Relaxed surfaces of Zn2In4HgSe9 (P1)

Miller indices refer to the conventional cell with roughly a = 7.1 Å, b = 5.7 Å, c = 12.3 Å, alpha = 90.0°, beta = 106.8°, gamma = 114.0°. A slab's termination, or an adsorbate's site, needn't be the most stable one. Unless it was free, the lattice is the bulk crystal's, which may come from another functional.

A (10-1) slab (4 Hg, 16 In, 36 Se and 8 Zn atoms), relaxed in r2SCAN+rVV10 with the first 22 atoms held:
64
Lattice="11.5291 0 0 2.8383 11.9202 0 0 0 26.9219" pbc="T T F"
In 5.798 7.045 11.451
In 11.563 7.045 11.451
Se 7.21 11.649 11.873
Se 12.974 11.649 11.873
Hg 2.728 4.115 12.333
Hg 8.492 4.115 12.333
Se 4.2 8.744 12.606
Se 9.964 8.744 12.606
Se 1.475 6.141 13.37
Se 7.239 6.141 13.37
Zn 5.718 10.489 13.461
Zn 11.482 10.489 13.461
Se 4.62 3.018 13.787
Se 10.385 3.018 13.787
Se 1.403 0.349 14.323
Se 7.168 0.349 14.323
Zn 5.686 4.94 14.819
Zn 11.451 4.94 14.819
Se 7.242 9.328 15.025
Se 13.006 9.328 15.025
In 3.005 2.032 15.518
In 8.769 2.032 15.518
Se 7.376 4.546 7.318
Se 1.45 4.731 7.29
Se 4.25 1.676 7.892
Se 9.906 1.843 8.016
Zn 11.518 0.277 8.294
Se 10.127 10.738 8.688
Se 4.432 10.678 8.787
In 5.853 3.352 8.932
Zn 2.533 5.997 8.907
Zn 8.18 6.031 8.886
In 11.667 3.579 9.069
Se 12.898 8.055 9.433
Se 7.115 8.103 9.468
In 3.061 0.807 9.921
In 8.496 0.611 10
Se 4.334 5.206 10.277
Se 10.022 5.274 10.303
In 8.715 9.884 10.609
In 2.825 9.782 10.71
Se 1.215 2.28 11.078
Se 6.942 2.335 11.123
Se 4.178 6.624 15.83
Se 9.928 6.623 15.753
In 2.88 11.184 16.186
In 8.688 11.135 16.291
Se 1.325 3.782 16.563
Se 7.287 3.939 16.591
In 11.353 8.468 16.868
In 5.906 8.259 16.952
Se 9.867 0.736 17.537
Se 4.224 0.879 17.501
In 2.885 5.486 17.818
In 8.728 5.848 17.957
Se 4.478 10.309 18.107
Hg 5.386 3.2 18.228
Se 10.032 10.148 18.206
Hg 10.734 2.942 18.422
Zn 2.866 8.804 18.612
Se 12.742 7.293 18.877
Se 7.01 7.364 19.02
Se 10.227 4.91 19.799
Se 3.982 4.485 19.852

A (10-1) slab (2 Hg, 8 In, 18 Se and 4 Zn atoms), relaxed in r2SCAN+rVV10 with the first 12 atoms held:
32
Lattice="5.7646 0 0 2.8383 11.9202 0 0 0 26.8309" pbc="T T F"
Se 1.238 2.237 11.201
In 5.798 7.045 11.451
Se 7.21 11.649 11.873
Hg 2.728 4.115 12.333
Se 4.2 8.744 12.606
Se 1.475 6.141 13.37
Zn 5.718 10.489 13.461
Se 4.62 3.018 13.787
Se 1.403 0.349 14.323
Zn 5.686 4.94 14.819
Se 7.242 9.328 15.025
In 3.005 2.032 15.518
Se 1.604 4.485 7.325
Se 4.175 1.831 7.952
Zn 5.751 0.222 8.205
Se 4.435 10.637 8.72
Zn 2.482 6.029 8.83
In 5.95 3.528 9.168
Se 7.101 8.078 9.369
In 2.905 0.696 10.022
Se 4.283 5.268 10.239
In 2.822 9.749 10.734
Se 4.231 6.676 15.657
In 2.99 11.035 16.301
Se 1.41 3.836 16.556
In 5.735 8.361 17.014
Se 4.114 0.694 17.455
In 2.893 5.751 17.758
Se 4.341 10.147 18.201
Hg 4.852 2.884 18.423
Se 7.254 7.538 18.853
Se 4.491 4.973 19.61

A (12-3) slab (5 Hg, 20 In, 45 Se and 10 Zn atoms), relaxed in r2SCAN+rVV10 with the first 16 atoms held:
80
Lattice="12.2741 0 0 -0.0354 17.2776 0 0 0 22.9" pbc="T T F"
Se 4.727 0.551 11.247
Zn 6.753 1.924 11.34
Se 11.565 2.522 11.25
Se 7.46 8.17 11.342
Se 2.157 10.247 11.304
In 0.038 0.033 11.403
Zn 1.372 3.841 11.394
In 2.705 7.709 11.414
Se 10.361 15.551 11.36
Hg 8.223 5.468 11.477
In 9.608 9.713 11.456
Se 3.373 13.726 11.47
In 5.405 15.353 11.514
Se 0.6 6.18 11.563
Se 9.035 12.21 11.583
Se 5.957 4.21 11.653
Se 4.757 0.284 6.535
Se 11.714 2.203 6.622
Se 8.878 12.032 6.862
Se 0.775 6.344 7.217
Se 1.894 10.003 7.235
Se 10.206 16.025 7.24
Se 6.007 4.295 7.271
Se 3.399 13.96 7.252
Se 7.514 8.433 7.361
In 0.888 3.89 7.719
Zn 5.132 15.63 7.708
Zn 12.1 0.231 7.765
Hg 6.446 1.474 7.848
In 10.588 13.534 7.823
In 7.783 6.037 7.857
In 3.724 11.473 7.981
Se 4.012 7.288 9.223
Zn 6.051 8.652 9.221
Se 10.832 9.275 9.202
Zn 0.708 10.452 9.25
Hg 7.831 11.968 9.172
Se 9.696 5.041 9.268
In 11.655 6.808 9.298
Se 6.78 14.867 9.311
Se 1.556 17.021 9.297
Se 2.675 3.109 9.445
In 4.681 4.79 9.44
In 1.982 14.467 9.394
Se 8.357 1.725 9.497
In 8.855 16.491 9.484
Se 12.241 12.857 9.626
Se 5.466 10.968 9.739
Se 0.047 13.049 13.236
Se 2.845 3.568 13.348
Se 5.517 11.095 13.258
Se 8.137 1.487 13.395
In 0.649 10.546 13.397
In 3.379 0.982 13.481
Se 4.102 6.95 13.506
Se 11.045 8.763 13.452
Zn 7.503 12.562 13.454
Zn 2.134 14.489 13.506
In 10.338 2.924 13.559
Se 9.81 5.476 13.577
In 6.112 8.592 13.562
Se 1.229 16.771 13.621
Se 6.624 14.811 13.705
Hg 8.902 16.093 13.696
In 3.766 11.839 14.944
Hg 9.263 9.796 15.022
In 1.041 4.162 15.113
Zn 8.011 5.738 15.082
Zn 2.472 7.697 15.071
In 10.66 13.697 15.062
In 6.376 2.338 15.159
Se 4.726 0.517 15.593
Se 11.657 2.344 15.649
Se 2.012 10.037 15.598
Se 3.279 14.15 15.59
Se 7.425 8.048 15.707
Se 8.669 12.192 15.666
Se 10.489 16.065 15.741
Se 0.928 6.394 16.201
Se 6.488 4.5 16.316

A (1-11) slab (3 Hg, 12 In, 27 Se and 6 Zn atoms), relaxed in r2SCAN+rVV10 with the first 18 atoms held:
48
Lattice="7.0735 0 0 -1.1013 13.489 0 0 0 27.8131" pbc="T T F"
Zn -0.061 9.195 11.582
Se 2.312 10.055 11.701
Se 4.88 13.375 11.909
In 2.413 12.656 12.177
In 5.865 2.39 12.606
Se 1.298 3.064 12.778
In 1.165 5.642 13.129
Se 3.666 6.357 13.108
In 3.637 8.901 13.659
Se 6.118 9.53 13.828
Hg -0.955 12.128 13.893
Se 1.336 13.302 14.414
Se 4.498 2.9 14.762
Zn 4.697 5.337 15.102
Se -0.126 6.348 15.272
Se 2.188 9.444 15.735
Zn 2.304 11.862 16.113
Se 4.676 12.722 16.231
Se 5.089 1.998 7.034
Se 1.146 8.012 7.357
Se 3.248 11.409 7.532
Se 4.377 6.074 7.876
In 4.06 0.238 8.446
Se 1.215 3.76 8.53
Hg 5.61 8.14 8.609
In 5.663 3.855 8.702
In 1.555 10.105 8.853
In 1.94 6.209 9.004
Se 6.152 10.415 9.653
Se 2.177 0.295 10.187
Zn 2.201 2.749 10.561
Se 4.434 3.761 10.943
Se 0.264 6.795 10.987
Se 1.153 2.705 16.334
In 5.835 1.836 16.698
In 1.113 5.164 17.298
Se 3.649 5.733 17.287
Se 5.987 9.034 17.524
In 3.508 8.317 17.793
Hg 2.366 1.146 17.923
In 5.985 11.477 18.299
Se 1.456 12.162 18.404
Se 4.626 2.436 18.914
Zn 0.367 7.816 19.156
Se -0.189 5.555 19.383
Zn 5.262 0.413 19.774
Se 2.228 9.062 19.817
Se 5.015 12.014 20.588

A (100) slab (2 Hg, 8 In, 18 Se and 4 Zn atoms), relaxed in r2SCAN+rVV10 with the first 10 atoms held:
32
Lattice="5.7646 0 0 -0.025 12.233 0 0 0 24.9768" pbc="T T F"
Se 1.477 12.026 11.305
In 2.897 1.992 11.403
Se 1.475 8.442 11.524
Se 1.238 3.978 11.671
Hg 2.728 6.17 11.677
Se 4.223 10.12 13.3
Zn 5.686 8.157 13.385
In -0.004 12.22 13.432
Se 4.372 2.173 13.538
Se 4.62 5.977 13.488
Se 1.507 4.097 7.123
Se 1.271 0.177 7.236
Se 1.428 8.154 7.234
Zn 2.491 6.063 7.813
In 2.504 10.427 7.926
Se 4.211 1.958 9.157
Zn 0.052 0.11 9.303
In 0.215 3.862 9.257
Se 4.315 6.029 9.384
In -0.011 8.177 9.44
Se 4.323 10.316 9.682
Se 1.522 3.926 15.118
In 2.894 6.132 15.399
Zn 2.947 1.858 15.52
Se 1.328 8.181 15.541
In 2.961 10.302 15.578
Se 1.323 0.061 15.674
In 5.482 3.707 16.845
Se 4.124 1.819 17.62
Hg 4.708 8.143 17.645
Se 4.433 10.559 17.663
Se 4.063 5.728 17.774
